Relaxed structures from a DFT study of P on C's site at the single Shockley stacking fault (4,2) on (0001) in SiC (P63mc)

They can include metastable forms and reference structures, such as a clean host or a free molecule. Learned potentials proposed many of the starting structures, and made any amorphous part.

A guest at one site (C143PSi144, charge +1), relaxed in r2SCAN:
288
Lattice="9.2357 -5.3322 0 0 10.6644 0 -1.5393 -0.8887 30.214" pbc="T T T"
Si 4.618 -2.666 0.004
Si 7.697 -2.667 0.004
Si 0 0 0.004
Si 3.079 0 0.004
Si 6.157 0 0.004
Si 1.539 2.666 0.004
Si 4.618 2.666 0.004
Si 7.696 2.666 0.004
Si 0 5.332 0.004
Si 3.079 5.332 0.004
Si 6.157 5.332 0.004
Si 1.539 7.998 0.004
C 4.618 -2.666 1.895
C 7.697 -2.666 1.895
C 0 0 1.895
C 3.079 0 1.894
C 6.157 0 1.895
C 1.539 2.666 1.894
C 4.618 2.666 1.895
C 7.696 2.666 1.895
C 0 5.332 1.895
C 3.079 5.332 1.895
C 6.157 5.332 1.895
C 1.539 7.998 1.895
Si 6.157 -3.555 2.517
Si 1.539 -0.889 2.517
Si 4.618 -0.889 2.517
Si 7.697 -0.889 2.517
Si 0 1.777 2.517
Si 3.079 1.777 2.517
Si 6.157 1.777 2.517
Si 1.539 4.443 2.517
Si 4.618 4.443 2.517
Si 7.696 4.443 2.517
Si 0 7.109 2.517
Si 3.079 7.109 2.517
C 6.157 -3.555 4.404
C 1.54 -0.889 4.404
C 4.618 -0.889 4.404
C 7.697 -0.889 4.404
C 0 1.777 4.404
C 3.079 1.777 4.404
C 6.157 1.777 4.404
C 1.539 4.443 4.404
C 4.618 4.443 4.404
C 7.696 4.443 4.404
C 0 7.109 4.404
C 3.079 7.109 4.404
Si 7.696 -4.444 5.026
Si 3.079 -1.778 5.026
Si 6.157 -1.777 5.025
Si 1.54 0.888 5.026
Si 4.618 0.888 5.026
Si 7.696 0.888 5.026
Si 0 3.555 5.026
Si 3.079 3.555 5.026
Si 6.157 3.554 5.026
Si 1.54 6.22 5.025
Si 4.618 6.22 5.026
Si 0 8.887 5.026
C 7.696 -4.444 6.915
C 3.08 -1.778 6.915
C 6.158 -1.777 6.914
C 1.54 0.888 6.915
C 4.618 0.888 6.914
C 7.696 0.888 6.914
C 0 3.555 6.915
C 3.078 3.555 6.914
C 6.156 3.554 6.915
C 1.54 6.22 6.914
C 4.618 6.22 6.914
C 0 8.886 6.915
Si 4.62 -2.668 7.539
Si 7.696 -2.666 7.539
Si 0 -0.001 7.539
Si 3.079 -0.001 7.539
Si 6.157 -0.001 7.541
Si 1.54 2.666 7.539
Si 4.616 2.664 7.539
Si 7.696 2.665 7.539
Si 0 5.334 7.539
Si 3.079 5.332 7.541
Si 6.156 5.331 7.539
Si 1.54 7.997 7.539
C 4.622 -2.669 9.434
C 7.697 -2.665 9.435
C 0 -0.001 9.435
C 3.08 -0.002 9.435
C 6.157 -0.001 9.439
C 1.539 2.667 9.435
C 4.614 2.663 9.434
C 7.695 2.665 9.435
C 0 5.337 9.434
C 3.079 5.332 9.439
C 6.156 5.33 9.435
C 1.541 7.997 9.435
Si 7.695 -4.443 10.048
Si 3.085 -1.782 10.046
Si 1.541 0.889 10.048
Si 0 3.561 10.046
Si 6.151 3.551 10.046
Si 0 8.884 10.048
Si 6.158 -1.778 10.056
Si 4.617 0.887 10.056
Si 7.696 0.889 10.056
Si 3.077 3.554 10.056
Si 1.54 6.221 10.056
Si 4.619 6.219 10.056
C 7.695 -4.443 11.942
C 3.092 -1.786 11.935
C 1.541 0.889 11.942
C 6.144 3.547 11.935
C 0 3.569 11.935
C 0 8.884 11.942
C 6.16 -1.778 11.951
C 4.617 0.886 11.951
C 7.696 0.89 11.951
C 3.076 3.554 11.951
C 1.541 6.222 11.951
C 4.62 6.218 11.951
Si 1.559 -0.901 12.533
Si 0 1.799 12.533
Si 7.677 4.431 12.533
Si 6.156 -3.555 12.571
Si 4.621 -0.891 12.57
Si 7.696 -0.886 12.57
Si 3.08 1.777 12.571
Si 6.154 1.775 12.57
Si 1.54 4.446 12.57
Si 4.615 4.441 12.57
Si 0 7.108 12.571
Si 3.082 7.107 12.57
C 1.567 -0.906 14.424
C 0 1.809 14.424
C 7.669 4.427 14.424
C 6.155 -3.554 14.47
C 4.62 -0.891 14.468
C 7.697 -0.888 14.468
C 3.081 1.778 14.47
C 6.155 1.776 14.468
C 1.539 4.445 14.468
C 4.617 4.441 14.468
C 0 7.106 14.47
C 3.081 7.108 14.468
Si 0 -0.001 14.829
Si 4.615 -2.665 15.098
Si 7.687 -2.661 15.088
Si 3.089 0.004 15.088
Si 6.157 -0.001 15.091
Si 1.549 2.672 15.088
Si 4.621 2.667 15.098
Si 7.696 2.653 15.088
Si 0 5.328 15.098
Si 3.079 5.331 15.091
Si 6.147 5.337 15.088
Si 1.54 7.986 15.088
C 4.612 -2.663 16.994
C 7.672 -2.625 16.991
P 0 -0.001 16.976
C 3.128 0 16.991
C 6.157 -0.001 16.983
C 7.673 2.622 16.991
C 1.565 2.708 16.991
C 4.624 2.669 16.994
C 0 5.324 16.994
C 3.079 5.331 16.983
C 6.108 5.332 16.991
C 1.564 7.955 16.991
Si 3.082 -1.78 17.641
Si 6.134 -1.751 17.63
Si 4.653 0.894 17.63
Si 7.684 0.854 17.63
Si 0 3.557 17.641
Si 3.102 3.581 17.63
Si 6.155 3.552 17.641
Si 1.552 6.186 17.63
Si 4.583 6.226 17.63
Si 7.491 -4.326 17.712
Si 1.745 1.007 17.712
Si 0 8.649 17.712
C 3.075 -1.776 19.531
C 6.153 -1.774 19.524
C 4.625 0.89 19.524
C 7.695 0.882 19.524
C 0 3.55 19.531
C 3.084 3.559 19.524
C 6.161 3.556 19.531
C 1.541 6.214 19.524
C 4.612 6.222 19.524
C 7.67 -4.429 19.563
C 1.567 0.904 19.563
C 0 8.855 19.563
Si 0 -0.001 20.149
Si 4.617 -2.666 20.16
Si 7.69 -2.649 20.179
Si 3.098 -0.004 20.179
Si 6.157 -0.001 20.163
Si 1.546 2.683 20.179
Si 4.619 2.666 20.16
Si 7.684 2.651 20.179
Si 0 5.33 20.16
Si 3.079 5.332 20.163
Si 6.139 5.328 20.179
Si 1.552 7.983 20.179
C 4.619 -2.667 22.041
C 0 -0.001 22.03
C 6.157 -0.001 22.043
C 4.617 2.665 22.041
C 0 5.332 22.041
C 3.079 5.332 22.043
C 7.695 -2.661 22.05
C 3.084 -0.002 22.05
C 1.541 2.671 22.05
C 7.692 2.661 22.05
C 6.152 5.33 22.05
C 1.544 7.994 22.05
Si 6.156 -3.555 22.683
Si 1.541 -0.89 22.679
Si 4.622 -0.892 22.685
Si 7.697 -0.885 22.685
Si 0 1.778 22.679
Si 3.08 1.778 22.683
Si 6.153 1.775 22.685
Si 1.539 4.447 22.685
Si 4.614 4.44 22.685
Si 7.695 4.442 22.679
Si 0 7.107 22.683
Si 3.083 7.107 22.685
C 6.157 -3.555 24.567
C 1.539 -0.889 24.564
C 4.619 -0.89 24.569
C 7.697 -0.887 24.569
C 0 1.776 24.564
C 3.079 1.777 24.567
C 6.156 1.776 24.569
C 1.539 4.445 24.569
C 4.617 4.442 24.569
C 7.697 4.443 24.564
C 0 7.109 24.567
C 3.081 7.109 24.569
Si 4.619 -2.667 25.198
Si 7.697 -2.666 25.195
Si 0 -0.001 25.194
Si 3.079 -0.001 25.195
Si 6.157 -0.001 25.198
Si 1.539 2.666 25.195
Si 4.617 2.665 25.198
Si 7.696 2.666 25.195
Si 0 5.333 25.198
Si 3.079 5.332 25.198
Si 6.157 5.331 25.195
Si 1.54 7.998 25.195
C 4.618 -2.667 27.078
C 7.697 -2.667 27.076
C 0 0 27.075
C 3.079 -0.001 27.076
C 6.157 0 27.078
C 1.539 2.666 27.076
C 4.618 2.665 27.078
C 7.696 2.666 27.076
C 0 5.332 27.078
C 3.079 5.332 27.078
C 6.157 5.332 27.076
C 1.54 7.998 27.076
Si 7.697 -4.444 27.704
Si 3.079 -1.778 27.705
Si 6.158 -1.778 27.705
Si 1.539 0.888 27.704
Si 4.618 0.888 27.705
Si 7.696 0.889 27.705
Si 0 3.554 27.705
Si 3.078 3.554 27.705
Si 6.157 3.554 27.705
Si 1.539 6.221 27.705
Si 4.618 6.22 27.705
Si 0 8.887 27.704
C 7.697 -4.444 29.587
C 3.079 -1.778 29.587
C 6.158 -1.778 29.588
C 1.539 0.888 29.587
C 4.618 0.888 29.588
C 7.696 0.889 29.588
C 0 3.554 29.587
C 3.078 3.554 29.588
C 6.157 3.554 29.587
C 1.539 6.221 29.588
C 4.618 6.22 29.588
C 0 8.887 29.587

A guest at one site (C143PSi144, charge +1), relaxed in r2SCAN:
288
Lattice="9.2357 -5.3322 0 0 10.6644 0 -1.5393 -0.8887 30.214" pbc="T T T"
Si 4.619 -2.667 -0.002
Si 7.697 -2.667 -0.002
Si 0.001 -0.001 -0.001
Si 3.079 -0.001 -0.001
Si 6.158 -0.001 -0.001
Si 1.54 2.665 -0.001
Si 4.619 2.665 -0.001
Si 7.697 2.665 -0.002
Si 0.001 5.331 -0.002
Si 3.079 5.331 -0.001
Si 6.158 5.331 -0.002
Si 1.54 7.997 -0.002
C 4.618 -2.667 1.891
C 7.697 -2.667 1.891
C 0.001 -0.001 1.891
C 3.079 -0.001 1.891
C 6.157 -0.001 1.891
C 1.54 2.665 1.891
C 4.618 2.665 1.891
C 7.697 2.665 1.891
C 0 5.331 1.891
C 3.079 5.331 1.891
C 6.158 5.331 1.891
C 1.54 7.998 1.891
Si 6.157 -3.555 2.51
Si 1.54 -0.889 2.511
Si 4.618 -0.889 2.511
Si 7.697 -0.889 2.511
Si 0 1.777 2.511
Si 3.079 1.777 2.511
Si 6.158 1.777 2.511
Si 1.54 4.443 2.511
Si 4.618 4.443 2.511
Si 7.697 4.443 2.511
Si 0 7.109 2.51
Si 3.079 7.109 2.511
C 6.157 -3.555 4.399
C 1.539 -0.889 4.401
C 4.618 -0.889 4.401
C 7.696 -0.889 4.4
C 0 1.777 4.401
C 3.079 1.777 4.401
C 6.157 1.777 4.401
C 1.539 4.443 4.401
C 4.618 4.443 4.401
C 7.697 4.443 4.4
C 0 7.109 4.399
C 3.078 7.109 4.4
Si 7.695 -4.443 5.02
Si 3.078 -1.779 5.021
Si 6.157 -1.779 5.02
Si 1.539 0.888 5.02
Si 4.618 0.888 5.02
Si 7.697 0.889 5.02
Si -0.001 3.555 5.021
Si 3.078 3.555 5.02
Si 6.158 3.555 5.021
Si 1.538 6.221 5.02
Si 4.619 6.221 5.02
Si 0 8.886 5.02
C 7.693 -4.443 6.911
C 3.078 -1.779 6.913
C 6.157 -1.78 6.911
C 1.537 0.888 6.912
C 4.619 0.888 6.912
C 7.698 0.889 6.911
C -0.002 3.556 6.913
C 3.078 3.557 6.912
C 6.158 3.556 6.913
C 1.537 6.223 6.911
C 4.619 6.223 6.911
C -0.001 8.885 6.911
Si 4.618 -2.665 7.538
Si 7.696 -2.667 7.538
Si -0.006 -0.003 7.529
Si 3.078 -0.002 7.531
Si 6.163 -0.003 7.529
Si 1.537 2.667 7.531
Si 4.619 2.667 7.531
Si 7.696 2.665 7.538
Si 0 5.333 7.538
Si 3.078 5.339 7.529
Si 6.156 5.333 7.538
Si 1.538 7.999 7.538
C 4.618 -2.664 9.439
C 7.697 -2.668 9.439
C -0.014 -0.007 9.423
C 3.078 -0.001 9.431
C 6.169 -0.007 9.423
C 1.537 2.667 9.431
C 4.619 2.667 9.431
C 7.694 2.664 9.439
C 0.002 5.333 9.439
C 3.078 5.348 9.423
C 6.154 5.333 9.439
C 1.537 8.001 9.439
Si 1.519 0.878 10.018
Si 4.636 0.878 10.018
Si 3.078 3.577 10.019
Si 7.692 -4.445 10.056
Si 3.078 -1.778 10.055
Si 6.159 -1.779 10.056
Si 7.699 0.888 10.056
Si -0.002 3.556 10.055
Si 6.157 3.556 10.055
Si 1.538 6.225 10.056
Si 4.617 6.225 10.056
Si -0.004 8.885 10.056
C 1.511 0.873 11.91
C 4.644 0.873 11.91
C 3.078 3.587 11.91
C 7.694 -4.444 11.953
C 3.078 -1.78 11.954
C 6.158 -1.778 11.953
C 7.697 0.888 11.953
C -0.003 3.556 11.954
C 6.159 3.556 11.954
C 1.539 6.223 11.953
C 4.617 6.223 11.953
C -0.003 8.887 11.953
Si 3.078 1.778 12.32
Si 6.156 -3.554 12.577
Si 1.538 -0.9 12.573
Si 4.617 -0.9 12.573
Si 7.693 -0.887 12.581
Si -0.011 1.784 12.573
Si 6.167 1.784 12.573
Si 1.528 4.45 12.573
Si 4.627 4.45 12.573
Si 7.699 4.446 12.581
Si -0.001 7.11 12.577
Si 3.078 7.106 12.581
C 6.157 -3.555 14.472
C 1.515 -0.932 14.476
C 4.641 -0.932 14.476
C 7.69 -0.885 14.477
C -0.05 1.779 14.476
P 3.078 1.778 14.47
C 6.206 1.779 14.476
C 7.702 4.447 14.477
C 1.513 4.486 14.476
C 4.643 4.486 14.476
C 0 7.11 14.472
C 3.078 7.103 14.477
Si 4.628 -2.7 15.111
Si 7.661 -2.657 15.111
Si -0.004 -0.002 15.117
Si 6.161 -0.002 15.117
Si 7.731 2.675 15.111
Si 3.078 5.337 15.117
Si -0.025 5.358 15.111
Si 6.182 5.358 15.111
Si 1.529 7.964 15.111
Si 3.078 -0.239 15.195
Si 1.332 2.786 15.194
Si 4.825 2.786 15.195
C 4.617 -2.674 17
C 7.69 -2.662 17
C 0.001 0 16.999
C 3.079 -0.03 17.04
C 6.156 0 16.999
C 1.513 2.681 17.04
C 4.644 2.681 17.04
C 7.703 2.671 17
C -0.007 5.335 17
C 3.079 5.331 16.999
C 6.164 5.335 17
C 1.54 7.99 17
Si 7.698 -4.438 17.642
Si 6.152 -1.779 17.642
Si 1.531 0.883 17.646
Si 4.627 0.883 17.646
Si 7.695 0.894 17.642
Si 3.079 3.565 17.646
Si 1.535 6.217 17.642
Si 4.622 6.217 17.642
Si 0.006 8.885 17.642
Si 3.079 -1.807 17.67
Si -0.025 3.569 17.67
Si 6.183 3.569 17.67
C 7.699 -4.441 19.529
C 3.079 -1.788 19.544
C 6.154 -1.778 19.529
C 1.54 0.888 19.529
C 4.618 0.888 19.529
C 7.695 0.891 19.529
C -0.008 3.559 19.544
C 3.079 3.554 19.529
C 6.167 3.559 19.544
C 1.538 6.217 19.529
C 4.62 6.217 19.529
C 0.004 8.887 19.529
Si 4.62 -2.671 20.166
Si 7.692 -2.666 20.166
Si 0.001 -0.001 20.16
Si 3.079 -0.003 20.161
Si 6.158 -0.001 20.16
Si 1.538 2.667 20.161
Si 4.62 2.667 20.161
Si 7.702 2.666 20.166
Si -0.003 5.336 20.166
Si 3.079 5.331 20.16
Si 6.161 5.336 20.166
Si 1.538 7.993 20.166
C 4.62 -2.669 22.043
C 7.695 -2.667 22.043
C 0.001 -0.001 22.039
C 3.079 -0.001 22.039
C 6.158 -0.001 22.039
C 1.54 2.665 22.039
C 4.619 2.665 22.039
C 7.699 2.665 22.043
C 0 5.333 22.043
C 3.079 5.331 22.039
C 6.159 5.333 22.043
C 1.539 7.996 22.043
Si 6.158 -3.556 22.68
Si 1.54 -0.89 22.676
Si 4.619 -0.89 22.676
Si 7.697 -0.889 22.677
Si 0 1.777 22.676
Si 3.079 1.777 22.675
Si 6.158 1.777 22.676
Si 1.54 4.443 22.676
Si 4.619 4.443 22.676
Si 7.698 4.443 22.677
Si 0.001 7.109 22.68
Si 3.08 7.108 22.677
C 6.158 -3.556 24.565
C 1.54 -0.89 24.562
C 4.619 -0.89 24.562
C 7.697 -0.89 24.563
C 0.001 1.776 24.562
C 3.08 1.776 24.562
C 6.158 1.776 24.562
C 1.54 4.442 24.562
C 4.619 4.442 24.562
C 7.698 4.443 24.563
C 0.001 7.109 24.565
C 3.08 7.108 24.563
Si 4.619 -2.667 25.19
Si 7.698 -2.667 25.19
Si 0.001 -0.001 25.19
Si 3.08 -0.001 25.189
Si 6.158 -0.001 25.19
Si 1.54 2.665 25.189
Si 4.619 2.665 25.189
Si 7.697 2.665 25.19
Si 0.001 5.331 25.19
Si 3.08 5.331 25.19
Si 6.158 5.331 25.19
Si 1.541 7.997 25.19
C 4.619 -2.667 27.073
C 7.698 -2.667 27.073
C 0.001 -0.001 27.073
C 3.08 -0.001 27.072
C 6.158 -0.001 27.073
C 1.54 2.665 27.072
C 4.619 2.665 27.072
C 7.697 2.665 27.073
C 0.001 5.331 27.073
C 3.08 5.331 27.073
C 6.158 5.331 27.073
C 1.54 7.997 27.073
Si 7.697 -4.445 27.699
Si 3.08 -1.778 27.699
Si 6.158 -1.778 27.699
Si 1.54 0.888 27.699
Si 4.619 0.888 27.699
Si 7.697 0.888 27.699
Si 0.001 3.554 27.699
Si 3.08 3.554 27.699
Si 6.158 3.554 27.699
Si 1.54 6.22 27.699
Si 4.619 6.22 27.699
Si 0.001 8.886 27.699
C 7.697 -4.445 29.584
C 3.079 -1.778 29.584
C 6.158 -1.778 29.584
C 1.54 0.888 29.584
C 4.619 0.888 29.584
C 7.697 0.888 29.584
C 0.001 3.554 29.584
C 3.079 3.554 29.584
C 6.158 3.554 29.584
C 1.54 6.22 29.584
C 4.619 6.22 29.584
C 0.001 8.886 29.584

A guest at one site (C143PSi144, charge +1), relaxed in r2SCAN:
288
Lattice="9.2357 -5.3322 0 0 10.6644 0 -1.5393 -0.8887 30.214" pbc="T T T"
Si 4.618 -2.667 0.01
Si 7.697 -2.668 0.01
Si 0.001 -0.002 0.009
Si 3.079 -0.001 0.009
Si 6.158 -0.002 0.009
Si 1.54 2.664 0.009
Si 4.618 2.664 0.009
Si 7.697 2.664 0.01
Si 0.001 5.33 0.01
Si 3.079 5.331 0.009
Si 6.158 5.33 0.01
Si 1.54 7.997 0.01
C 4.618 -2.668 1.899
C 7.697 -2.668 1.899
C 0.001 -0.002 1.898
C 3.079 -0.002 1.898
C 6.158 -0.002 1.898
C 1.54 2.664 1.898
C 4.618 2.664 1.898
C 7.697 2.664 1.899
C 0.001 5.33 1.899
C 3.079 5.33 1.898
C 6.158 5.33 1.899
C 1.54 7.997 1.899
Si 6.158 -3.557 2.523
Si 1.54 -0.89 2.523
Si 4.619 -0.89 2.523
Si 7.697 -0.89 2.523
Si 0.001 1.776 2.523
Si 3.079 1.776 2.522
Si 6.158 1.776 2.523
Si 1.54 4.442 2.523
Si 4.618 4.442 2.523
Si 7.697 4.442 2.523
Si 0.001 7.108 2.523
Si 3.079 7.108 2.523
C 6.158 -3.556 4.408
C 1.54 -0.89 4.408
C 4.619 -0.89 4.407
C 7.697 -0.89 4.408
C 0.001 1.776 4.408
C 3.079 1.776 4.408
C 6.158 1.776 4.408
C 1.54 4.442 4.408
C 4.619 4.442 4.408
C 7.697 4.442 4.408
C 0.001 7.108 4.408
C 3.079 7.108 4.408
Si 7.697 -4.445 5.032
Si 3.08 -1.779 5.032
Si 6.158 -1.779 5.032
Si 1.54 0.887 5.032
Si 4.619 0.887 5.032
Si 7.697 0.887 5.032
Si 0.001 3.553 5.032
Si 3.079 3.553 5.032
Si 6.158 3.553 5.032
Si 1.54 6.219 5.032
Si 4.619 6.219 5.032
Si 0.001 8.885 5.032
C 7.697 -4.445 6.919
C 3.08 -1.779 6.918
C 6.158 -1.779 6.919
C 1.54 0.887 6.919
C 4.619 0.887 6.918
C 7.697 0.887 6.919
C 0.001 3.554 6.918
C 3.079 3.554 6.918
C 6.158 3.553 6.919
C 1.54 6.22 6.919
C 4.619 6.219 6.919
C 0.001 8.886 6.919
Si 4.619 -2.668 7.546
Si 7.698 -2.668 7.545
Si 0.001 -0.001 7.545
Si 3.08 -0.001 7.545
Si 6.158 -0.001 7.546
Si 1.54 2.665 7.545
Si 4.618 2.665 7.545
Si 7.697 2.664 7.546
Si 0.001 5.331 7.546
Si 3.08 5.331 7.546
Si 6.158 5.331 7.546
Si 1.54 7.997 7.545
C 4.62 -2.668 9.44
C 7.698 -2.668 9.438
C 0 -0.001 9.439
C 3.08 -0.001 9.439
C 6.159 -0.002 9.44
C 1.54 2.666 9.439
C 4.618 2.664 9.438
C 7.696 2.665 9.44
C 0.001 5.332 9.44
C 3.079 5.332 9.44
C 6.157 5.331 9.44
C 1.54 7.998 9.438
Si 7.697 -4.445 10.057
Si 3.08 -1.779 10.057
Si 6.16 -1.78 10.057
Si 1.54 0.888 10.056
Si 4.619 0.887 10.057
Si 7.697 0.888 10.06
Si 0.001 3.555 10.057
Si 3.079 3.555 10.057
Si 6.156 3.553 10.057
Si 1.54 6.222 10.057
Si 4.619 6.22 10.06
Si 0 8.886 10.057
C 7.696 -4.446 11.948
C 3.081 -1.778 11.948
C 6.163 -1.781 11.948
C 1.54 0.888 11.947
C 4.62 0.887 11.948
C 0.001 3.556 11.948
C 3.079 3.556 11.948
C 6.153 3.552 11.948
C 1.54 6.226 11.948
C -0.001 8.886 11.948
C 7.697 0.888 11.954
C 4.619 6.22 11.954
Si 6.159 -3.557 12.572
Si 1.54 -0.891 12.562
Si 4.625 -0.893 12.561
Si 7.699 -0.89 12.572
Si -0.001 1.778 12.563
Si 3.081 1.778 12.563
Si 6.156 1.776 12.572
Si 4.617 4.442 12.572
Si 7.691 4.439 12.561
Si 1.54 4.45 12.561
Si 0 7.111 12.572
Si 3.08 7.111 12.572
C 6.161 -3.558 14.469
C 1.54 -0.89 14.456
C 4.632 -0.897 14.451
C 7.701 -0.89 14.469
C 0 1.778 14.456
C 3.08 1.778 14.456
C 6.155 1.775 14.469
C 4.615 4.442 14.469
C 7.684 4.436 14.451
C 1.54 4.458 14.451
C 0 7.113 14.469
C 3.08 7.113 14.469
Si -0.018 -0.011 15.047
Si 3.098 -0.011 15.047
Si 1.54 2.687 15.047
Si 4.623 -2.668 15.086
Si 7.699 -2.667 15.088
Si 6.162 -0.003 15.086
Si 4.617 2.665 15.088
Si 7.693 2.664 15.086
Si 0.001 5.337 15.086
Si 3.079 5.337 15.086
Si 6.154 5.329 15.086
Si 1.54 8 15.088
C -0.025 -0.015 16.936
C 3.105 -0.015 16.936
C 1.54 2.696 16.936
C 4.624 -2.667 16.982
C 7.701 -2.669 16.991
C 6.161 -0.004 16.982
C 4.614 2.664 16.991
C 7.692 2.665 16.982
C 0.002 5.337 16.982
C 3.077 5.337 16.982
C 6.154 5.328 16.982
C 1.54 8.003 16.991
Si 1.54 0.889 17.355
Si 7.688 -4.448 17.607
Si 3.087 -1.784 17.607
Si 6.161 -1.779 17.616
Si 4.628 0.884 17.607
Si 7.697 0.889 17.611
Si -0.001 3.565 17.607
Si 3.08 3.565 17.607
Si 6.154 3.553 17.616
Si 1.54 6.224 17.616
Si 4.618 6.221 17.611
Si -0.008 8.881 17.607
C 7.648 -4.449 19.515
C 3.108 -1.817 19.515
C 6.165 -1.782 19.517
P 1.54 0.888 19.514
C 4.667 0.884 19.516
C 7.697 0.889 19.511
C -0.02 3.599 19.516
C 3.099 3.599 19.516
C 6.15 3.55 19.517
C 1.54 6.23 19.517
C 4.618 6.221 19.511
C -0.028 8.847 19.515
Si 4.645 -2.692 20.15
Si 6.193 -0.01 20.15
Si 7.67 2.64 20.15
Si 6.122 5.322 20.15
Si -0.008 5.368 20.15
Si 3.088 5.368 20.15
Si 7.696 -2.666 20.153
Si -0.208 -0.12 20.236
Si 3.287 -0.12 20.237
Si 4.619 2.666 20.153
Si 1.54 2.906 20.236
Si 1.54 7.997 20.153
C 4.626 -2.67 22.038
C 7.698 -2.667 22.036
C 6.164 -0.005 22.038
C 4.617 2.665 22.036
C 7.689 2.662 22.038
C 0.001 5.34 22.038
C 3.078 5.34 22.038
C 6.151 5.327 22.038
C 1.54 7.999 22.036
C -0.026 -0.016 22.08
C 3.105 -0.016 22.08
C 1.54 2.696 22.08
Si 6.159 -3.561 22.679
Si 1.54 -0.9 22.685
Si 4.644 -0.904 22.708
Si 7.703 -0.888 22.679
Si -0.009 1.782 22.685
Si 3.088 1.782 22.685
Si 6.156 1.771 22.679
Si 4.612 4.444 22.679
Si 7.671 4.428 22.708
Si 1.54 4.473 22.708
Si -0.004 7.114 22.679
Si 3.083 7.114 22.679
C 6.159 -3.558 24.566
C 1.54 -0.889 24.567
C 4.627 -0.895 24.582
C 7.7 -0.89 24.566
C 0.001 1.776 24.567
C 3.079 1.776 24.567
C 6.156 1.774 24.566
C 4.615 4.443 24.566
C 7.688 4.438 24.582
C 1.54 4.453 24.582
C -0.001 7.112 24.566
C 3.08 7.112 24.566
Si 4.621 -2.671 25.204
Si 7.697 -2.667 25.199
Si -0.002 -0.002 25.2
Si 3.081 -0.002 25.2
Si 6.163 -0.001 25.204
Si 1.54 2.668 25.2
Si 4.618 2.665 25.199
Si 7.693 2.661 25.204
Si -0.002 5.336 25.204
Si 3.081 5.336 25.204
Si 6.152 5.331 25.204
Si 1.54 7.998 25.199
C 4.619 -2.669 27.082
C 7.697 -2.667 27.078
C 0 -0.001 27.078
C 3.079 -0.001 27.078
C 6.16 -0.001 27.082
C 1.54 2.665 27.078
C 4.618 2.665 27.078
C 7.696 2.663 27.082
C -0.001 5.333 27.082
C 3.08 5.333 27.082
C 6.155 5.331 27.082
C 1.54 7.997 27.078
Si 7.696 -4.445 27.709
Si 3.079 -1.779 27.709
Si 6.158 -1.779 27.711
Si 1.54 0.887 27.709
Si 4.619 0.887 27.709
Si 7.697 0.887 27.714
Si 0 3.554 27.709
Si 3.079 3.554 27.709
Si 6.157 3.553 27.711
Si 1.54 6.22 27.711
Si 4.618 6.22 27.714
Si 0 8.885 27.709
C 7.697 -4.445 29.59
C 3.079 -1.779 29.59
C 6.158 -1.779 29.591
C 1.54 0.887 29.59
C 4.618 0.887 29.59
C 7.697 0.887 29.593
C 0.001 3.553 29.59
C 3.079 3.553 29.59
C 6.157 3.553 29.591
C 1.54 6.22 29.591
C 4.618 6.219 29.593
C 0.001 8.885 29.59
